Relaxed surfaces of PtSi (Pnma)

Miller indices refer to the conventional cell with roughly a = 5.6 Å, b = 3.6 Å, c = 5.9 Å. A slab's termination, or an adsorbate's site, needn't be the most stable one. Unless it was free, the lattice is the bulk crystal's, which may come from another functional.

A (011) slab (12 Pt and 12 Si atoms), relaxed in RPBE with the first 14 atoms held:
24
Lattice="5.6844 0 0 0 7.0413 0 0 0 22.5409" pbc="T T F"
Si 1.833 0.785 5.959
Si 1.009 4.306 5.959
Pt 0 2.211 6.878
Pt 2.842 5.732 6.878
Pt 2.796 2.841 7.064
Pt 0.046 6.362 7.064
Si 3.878 0.768 7.839
Si 4.649 4.288 7.839
Si 1.013 2.621 8.981
Si 1.829 6.142 8.981
Pt 0.04 0.526 9.846
Pt 2.802 4.047 9.846
Pt 2.883 1.102 10.195
Pt 5.644 4.623 10.195
Si 4.601 2.566 11.008
Si 3.925 6.086 11.008
Si 1.026 0.875 12.191
Si 1.816 4.396 12.191
Pt 2.881 2.321 12.972
Pt 5.646 5.842 12.972
Pt 5.671 2.952 13.105
Pt 2.856 6.473 13.105
Si 4.673 0.864 14.056
Si 3.853 4.384 14.056

A (011) slab with O added as an adsorbate (1 O, 12 Pt and 12 Si atoms), relaxed in RPBE with the first 14 atoms held:
25
Lattice="5.6844 0 0 0 7.0413 0 0 0 22.5409" pbc="T T F"
Si 1.833 0.785 5.959
Si 1.009 4.306 5.959
Pt 0 2.211 6.878
Pt 2.842 5.732 6.878
Pt 2.796 2.841 7.064
Pt 0.046 6.362 7.064
Si 3.878 0.768 7.839
Si 4.649 4.288 7.839
Si 1.013 2.621 8.981
Si 1.829 6.142 8.981
Pt 0.04 0.526 9.846
Pt 2.802 4.047 9.846
Pt 2.883 1.102 10.195
Pt 5.644 4.623 10.195
Si 4.579 2.591 10.999
Si 3.914 6.052 11.015
Si 1.116 0.942 12.182
Si 1.939 4.45 12.272
Pt 0.003 5.974 12.834
Pt 2.964 2.383 12.992
Pt 0.076 2.994 13.008
Pt 2.835 6.515 13.043
Si 4.657 0.77 13.962
Si 4.332 3.046 15.037
O 4.729 1.42 15.517

A (011) slab with O added as an adsorbate (1 O, 12 Pt and 12 Si atoms), relaxed in RPBE with the first 14 atoms held:
25
Lattice="5.6844 0 0 0 7.0413 0 0 0 22.5409" pbc="T T F"
Si 1.833 0.785 5.959
Si 1.009 4.306 5.959
Pt 0 2.211 6.878
Pt 2.842 5.732 6.878
Pt 2.796 2.841 7.064
Pt 0.046 6.362 7.064
Si 3.878 0.768 7.839
Si 4.649 4.288 7.839
Si 1.013 2.621 8.981
Si 1.829 6.142 8.981
Pt 0.04 0.526 9.846
Pt 2.802 4.047 9.846
Pt 2.883 1.102 10.195
Pt 5.644 4.623 10.195
Si 4.596 2.567 11.009
Si 3.91 6.077 10.99
Si 1.009 0.865 12.193
Si 1.794 4.384 12.211
Pt 2.862 2.319 12.949
Pt 5.603 5.835 12.996
Pt 5.651 2.937 13.127
Pt 2.817 6.438 13.064
Si 4.637 0.848 13.914
Si 3.893 4.362 14.172
O 3.449 4.472 15.659

A (011) slab (12 Pt and 12 Si atoms), relaxed in RPBE with the first 14 atoms held:
24
Lattice="5.6844 0 0 0 7.0413 0 0 0 22.5409" pbc="T T F"
Si 1.833 0.785 5.959
Si 1.009 4.306 5.959
Pt 0 2.211 6.878
Pt 2.842 5.732 6.878
Pt 2.796 2.841 7.064
Pt 0.046 6.362 7.064
Si 3.878 0.768 7.839
Si 4.649 4.288 7.839
Si 1.013 2.621 8.981
Si 1.829 6.142 8.981
Pt 0.04 0.526 9.846
Pt 2.802 4.047 9.846
Pt 2.883 1.102 10.195
Pt 5.644 4.623 10.195
Si 4.609 2.57 11.024
Si 3.913 6.068 11.019
Si 1.083 0.897 12.155
Si 1.885 4.434 12.26
Pt 2.919 2.363 12.906
Pt 5.66 5.932 12.851
Pt 0.067 2.938 13.062
Pt 2.836 6.49 13.056
Si 4.689 0.708 14.089
Si 4.159 2.869 14.953
